Relaxed structures: P-31m InSiTe3(0001) on Cmcm CaSO4(100)

2 cells of InSiTe3(0001) on 2 of CaSO4(100), with [11-20] along [001]; the film is strained by +0.8% and −1.5% in the plane and +0.5% along its normal. The learned potential PET-MAD placed the film on the substrate, for up to three pairs of terminations. DFT then relaxed up to 6 Å on each side of the interface, with the rest of the substrate held and the rest of the film rigid, and the same atoms of each slab alone.

The interface (24 Ca, 16 In, 96 O, 24 S, 16 Si and 48 Te atoms), relaxed in r2SCAN+rVV10:
224
Lattice="0 6.9712 0 -12.3604 0 0 0 0 61.44" pbc="T T F"
O -6.234 1.747 6.841
O -0.053 1.747 6.841
O -12.307 5.233 6.843
O -6.127 5.233 6.843
O -10.506 0.574 7.849
O -4.326 0.574 7.849
S -11.426 1.746 7.91
S -5.246 1.746 7.91
O -10.507 2.918 7.852
O -4.327 2.918 7.852
O -8.032 4.059 7.852
O -1.852 4.059 7.852
S -7.114 5.231 7.914
S -0.934 5.231 7.914
O -8.034 6.402 7.856
O -1.854 6.402 7.856
Ca -8.295 1.745 8.088
Ca -2.115 1.745 8.088
Ca -10.25 5.231 8.087
Ca -4.07 5.231 8.087
O -12.174 1.744 9.202
O -5.994 1.744 9.202
O -6.365 5.231 9.205
O -0.184 5.231 9.205
O -9.213 1.741 10.294
O -3.033 1.741 10.294
O -9.326 5.231 10.295
O -3.146 5.231 10.295
O -7.449 0.56 11.477
O -1.269 0.56 11.477
Ca -11.444 1.743 11.469
S -8.335 1.743 11.485
Ca -5.264 1.743 11.469
S -2.154 1.743 11.485
O -7.45 2.926 11.475
O -1.27 2.926 11.475
O -11.09 4.045 11.473
O -4.91 4.045 11.473
S -10.206 5.229 11.485
Ca -7.099 5.229 11.47
S -4.026 5.229 11.485
Ca -0.918 5.229 11.47
O -11.091 6.411 11.478
O -4.911 6.411 11.478
O -9.204 1.743 12.678
O -3.023 1.743 12.678
O -9.337 5.228 12.678
O -3.157 5.228 12.678
O -12.294 1.743 13.774
O -6.114 1.743 13.774
O -6.247 5.228 13.774
O -0.067 5.228 13.774
O -10.536 0.563 14.962
O -4.356 0.563 14.962
S -11.42 1.743 14.962
Ca -8.347 1.743 14.962
S -5.24 1.743 14.962
Ca -2.167 1.743 14.962
O -10.536 2.922 14.962
O -4.356 2.922 14.962
O -8.004 4.049 14.962
O -1.824 4.049 14.962
Ca -10.194 5.228 14.962
S -7.12 5.228 14.962
Ca -4.013 5.228 14.962
S -0.94 5.228 14.962
O -8.004 6.408 14.962
O -1.824 6.408 14.962
O -12.294 1.743 16.15
O -6.114 1.743 16.15
O -6.247 5.228 16.15
O -0.067 5.228 16.15
O -9.204 1.743 17.246
O -3.023 1.743 17.246
O -9.337 5.228 17.246
O -3.157 5.228 17.246
O -7.446 0.563 18.434
O -1.266 0.563 18.434
Ca -11.437 1.743 18.434
S -8.33 1.743 18.434
Ca -5.257 1.743 18.434
S -2.15 1.743 18.434
O -7.446 2.922 18.434
O -1.266 2.922 18.434
O -11.094 4.049 18.434
O -4.914 4.049 18.434
S -10.21 5.228 18.434
Ca -7.103 5.228 18.434
S -4.03 5.228 18.434
Ca -0.923 5.228 18.434
O -11.094 6.408 18.434
O -4.914 6.408 18.434
O -9.204 1.743 19.623
O -3.023 1.743 19.623
O -9.337 5.228 19.623
O -3.157 5.228 19.623
O -12.294 1.743 20.719
O -6.114 1.743 20.719
O -6.247 5.228 20.719
O -0.067 5.228 20.719
O -10.534 0.564 21.916
O -4.348 0.56 21.911
S -11.417 1.749 21.908
Ca -8.342 1.742 21.912
S -5.236 1.741 21.908
Ca -2.162 1.749 21.914
O -10.53 2.93 21.909
O -4.354 2.926 21.913
O -8.009 4.045 21.913
O -1.826 4.051 21.918
Ca -10.196 5.233 21.915
S -7.122 5.226 21.909
Ca -4.016 5.228 21.912
S -0.942 5.235 21.909
O -8.006 6.41 21.915
O -1.828 6.417 21.91
O -6.111 1.736 23.103
O -12.291 1.756 23.104
O -6.246 5.223 23.103
O -0.066 5.24 23.104
O -9.088 1.703 24.168
O -2.909 1.801 24.175
O -3.267 5.205 24.167
O -9.445 5.271 24.175
Ca -11.388 1.744 25.332
Ca -5.211 1.767 25.329
Ca -7.139 5.25 25.329
Ca -0.961 5.234 25.335
O -1.221 0.574 25.449
S -8.328 1.773 25.448
O -7.401 2.938 25.436
S -4.022 5.261 25.449
S -2.147 1.739 25.454
O -11.133 4.059 25.463
S -10.202 5.22 25.457
O -4.954 6.423 25.45
O -7.422 0.596 25.581
O -1.243 2.917 25.581
O -4.922 4.08 25.575
O -11.101 6.402 25.577
O -3.129 1.668 26.534
O -9.309 1.85 26.525
O -9.217 5.154 26.533
O -3.037 5.334 26.523
Te -8.835 0.053 29.249
Te -10.962 3.45 29.246
Te -6.772 3.455 29.197
Te -2.655 3.542 29.248
Te -0.587 6.926 29.197
Te -4.781 6.952 29.23
Si -2.67 1.138 29.941
Si -8.857 4.623 29.95
In -10.889 1.127 31.126
In -6.795 1.108 31.138
In -4.722 4.608 31.112
In -0.626 4.6 31.145
Si -2.665 1.12 32.252
Si -8.845 4.604 32.261
Te -8.841 2.225 33.032
Te -4.747 2.3 33.009
Te -0.578 2.277 33.023
Te -2.677 5.713 33.027
Te -10.93 5.784 33.013
Te -6.757 5.763 33.023
Te -10.928 3.381 36.446
Te -6.751 3.384 36.446
Te -2.655 3.454 36.437
Te -8.835 6.939 36.437
Te -4.748 6.867 36.446
Te -0.571 6.87 36.446
Si -2.66 1.073 37.193
Si -8.84 4.558 37.193
In -10.886 1.078 38.348
In -6.787 1.073 38.344
In -4.705 4.564 38.348
In -0.607 4.559 38.344
Si -2.658 1.082 39.504
Si -8.838 4.568 39.504
Te -4.747 2.262 40.247
Te -0.57 2.263 40.249
Te -10.927 5.747 40.247
Te -6.75 5.748 40.249
Te -8.833 2.187 40.259
Te -2.653 5.672 40.259
Te -10.928 3.381 43.691
Te -6.751 3.384 43.691
Te -2.655 3.454 43.682
Te -8.835 6.939 43.682
Te -4.748 6.867 43.691
Te -0.571 6.87 43.691
Si -2.66 1.073 44.438
Si -8.84 4.558 44.438
In -10.886 1.078 45.593
In -6.787 1.073 45.59
In -4.705 4.564 45.593
In -0.607 4.559 45.59
Si -2.658 1.082 46.749
Si -8.838 4.568 46.749
Te -8.833 2.187 47.504
Te -4.747 2.262 47.492
Te -0.57 2.263 47.494
Te -10.927 5.747 47.492
Te -6.75 5.748 47.494
Te -2.653 5.672 47.504
Te -10.928 3.381 50.936
Te -6.751 3.384 50.936
Te -2.655 3.454 50.927
Te -8.835 6.939 50.927
Te -4.748 6.867 50.936
Te -0.571 6.87 50.936
Si -2.66 1.071 51.682
Si -8.84 4.557 51.682
In -10.88 1.075 52.827
In -6.785 1.073 52.826
In -4.7 4.561 52.827
In -0.605 4.558 52.826
Si -2.659 1.073 53.981
Si -8.839 4.559 53.981
Te -8.835 2.175 54.736
Te -4.749 2.252 54.718
Te -0.569 2.252 54.718
Te -10.929 5.738 54.718
Te -6.749 5.737 54.718
Te -2.655 5.66 54.736

The strained slab of P-31m InSiTe3(0001) alone (16 In, 16 Si and 48 Te atoms), relaxed in r2SCAN+rVV10:
80
Lattice="0 6.9712 0 -12.3604 0 0 0 0 40.32" pbc="T T F"
Te -8.828 0.019 7.418
Te -10.912 3.431 7.432
Te -6.744 3.432 7.431
Te -2.648 3.505 7.418
Te -4.732 6.917 7.432
Te -0.563 6.917 7.431
Si -2.647 1.119 8.176
Si -8.828 4.604 8.176
In -10.874 1.124 9.318
In -6.781 1.125 9.317
In -4.694 4.609 9.319
In -0.601 4.61 9.317
Si -2.648 1.128 10.483
Si -8.828 4.615 10.483
Te -8.827 2.225 11.227
Te -4.737 2.304 11.216
Te -0.559 2.304 11.213
Te -2.646 5.709 11.227
Te -10.917 5.791 11.217
Te -6.739 5.79 11.214
Te -10.913 3.398 14.577
Te -6.736 3.401 14.576
Te -2.64 3.47 14.567
Te -4.732 6.883 14.577
Te -0.555 6.886 14.576
Te -8.82 6.956 14.567
Si -2.644 1.089 15.323
Si -8.824 4.575 15.323
In -10.87 1.095 16.478
In -6.771 1.09 16.475
In -4.69 4.58 16.478
In -0.591 4.576 16.475
Si -2.642 1.099 17.635
Si -8.823 4.584 17.635
Te -8.818 2.203 18.39
Te -4.732 2.278 18.377
Te -0.554 2.279 18.379
Te -2.638 5.689 18.39
Te -10.912 5.764 18.377
Te -6.735 5.765 18.379
Te -10.913 3.398 21.822
Te -6.736 3.401 21.821
Te -2.64 3.47 21.812
Te -4.732 6.883 21.822
Te -0.555 6.886 21.821
Te -8.82 6.956 21.812
Si -2.644 1.089 22.569
Si -8.824 4.575 22.569
In -10.87 1.095 23.723
In -6.771 1.09 23.72
In -4.69 4.58 23.723
In -0.591 4.576 23.72
Si -2.642 1.099 24.88
Si -8.823 4.584 24.88
Te -8.818 2.203 25.635
Te -4.732 2.278 25.622
Te -0.554 2.279 25.624
Te -2.638 5.689 25.635
Te -10.912 5.764 25.622
Te -6.735 5.765 25.624
Te -10.913 3.398 29.067
Te -6.736 3.401 29.066
Te -2.64 3.47 29.058
Te -4.732 6.883 29.067
Te -0.555 6.886 29.066
Te -8.82 6.956 29.058
Si -2.645 1.088 29.813
Si -8.825 4.574 29.813
In -10.865 1.092 30.958
In -6.77 1.089 30.956
In -4.685 4.578 30.958
In -0.59 4.575 30.956
Si -2.643 1.09 32.111
Si -8.823 4.575 32.111
Te -4.734 2.269 32.848
Te -0.553 2.268 32.849
Te -10.914 5.754 32.848
Te -6.733 5.754 32.849
Te -8.82 2.191 32.866
Te -2.64 5.677 32.866
